Relaxed structures: Pm-3m SrTiO3(100) on P4/nmm BiOF(001)

1 cell of SrTiO3(100) on 1 of BiOF(001), with [001] along [100]; the film is strained by −4.4% and −4.4% in the plane and +3.2% along its normal. The learned potential PET-MAD placed the film on the substrate, for up to three pairs of terminations. DFT then relaxed up to 6 Å on each side of the interface, with the rest of the substrate held and the rest of the film rigid, and the same atoms of each slab alone.

The strained slab of Pm-3m SrTiO3(100) alone (15 O, 5 Sr and 5 Ti atoms), relaxed in r2SCAN+rVV10:
25
Lattice="3.7289 0 0 0 3.7289 0 0 0 32" pbc="T T F"
O 1.869 1.862 6.978
O 0.005 3.727 6.963
Ti 0.002 1.863 7.083
Sr 1.867 3.727 8.888
O 0.003 1.863 8.976
Ti 0.002 1.863 10.999
O 1.868 1.863 10.986
O 0.004 3.727 10.985
O 0.003 1.863 12.987
Sr 1.867 3.728 12.987
Ti 0.003 1.863 15.002
O 1.867 1.863 15.002
O 0.003 3.728 15.002
O 0.003 1.863 17.016
Sr 1.867 3.728 17.016
Ti 0.003 1.863 19.03
O 1.867 1.863 19.03
O 0.003 3.728 19.03
O 0.002 1.862 21.026
Sr 1.868 3.727 21.001
O 1.867 1.86 23.042
O 0.001 3.726 23.043
Ti 0.004 1.863 23.079
Sr 1.869 3.728 24.904
O 0.002 1.861 25.051

The interface (6 Bi, 6 F, 21 O, 5 Sr and 5 Ti atoms), relaxed in r2SCAN+rVV10:
43
Lattice="3.7289 0 0 0 3.7289 0 0 0 50.4" pbc="T T F"
F 2.001 0.173 6.703
Bi 3.627 1.746 7.527
O 1.844 1.847 8.836
O 3.713 3.707 8.835
Bi 1.819 3.669 10.123
F 0.049 1.937 10.997
F 1.864 0 12.877
Bi 0 1.864 13.727
O 0 0 15.024
O 1.864 1.864 15.024
Bi 1.864 0 16.321
F 0 1.864 17.171
F 1.865 3.721 19.051
Bi 3.717 1.866 19.913
O 1.854 1.864 21.205
O 3.723 3.727 21.204
Bi 1.855 0 22.496
F 3.727 1.863 23.256
O 1.855 3.727 25.482
Sr 3.719 1.863 25.667
O 1.854 1.863 27.527
Ti 1.854 3.728 27.491
O 3.719 3.726 27.527
O 1.854 3.727 29.531
Sr 3.719 1.863 29.555
O 1.854 1.863 31.537
Ti 1.854 3.727 31.537
O 3.718 3.727 31.537
Sr 3.718 1.863 33.551
O 1.854 3.727 33.551
O 1.854 1.863 35.565
Ti 1.854 3.727 35.565
O 3.718 3.727 35.565
Sr 3.718 1.863 37.579
O 1.854 3.727 37.579
O 3.721 0.002 39.586
O 1.863 1.863 39.585
Ti 1.85 3.726 39.561
O 1.856 3.726 41.586
Sr 3.718 1.862 41.667
Ti 1.851 3.727 43.477
O 1.865 1.862 43.611
O 3.725 3.726 43.615

The strained slab of Pm-3m SrTiO3(100) alone (15 O, 5 Sr and 5 Ti atoms), relaxed in r2SCAN+rVV10:
25
Lattice="3.7289 0 0 0 3.7289 0 0 0 32" pbc="T T F"
O 1.848 3.724 6.943
Sr 3.711 1.86 7.093
Ti 1.847 3.724 8.918
O 1.849 1.859 8.954
O 3.712 3.723 8.954
Sr 3.712 1.86 10.993
O 1.848 3.724 10.968
O 1.847 1.86 12.97
Ti 1.847 3.724 12.97
O 3.712 3.724 12.97
Sr 3.712 1.86 14.984
O 1.847 3.724 14.984
O 1.847 1.86 16.998
Ti 1.847 3.724 16.998
O 3.712 3.724 16.998
Sr 3.712 1.86 19.012
O 1.847 3.724 19.012
O 1.857 1.86 21.018
Ti 1.843 3.723 20.995
O 3.715 3.728 21.02
O 1.849 3.724 23.019
Sr 3.711 1.859 23.101
Ti 1.845 3.724 24.91
O 1.858 1.859 25.045
O 3.718 3.723 25.049
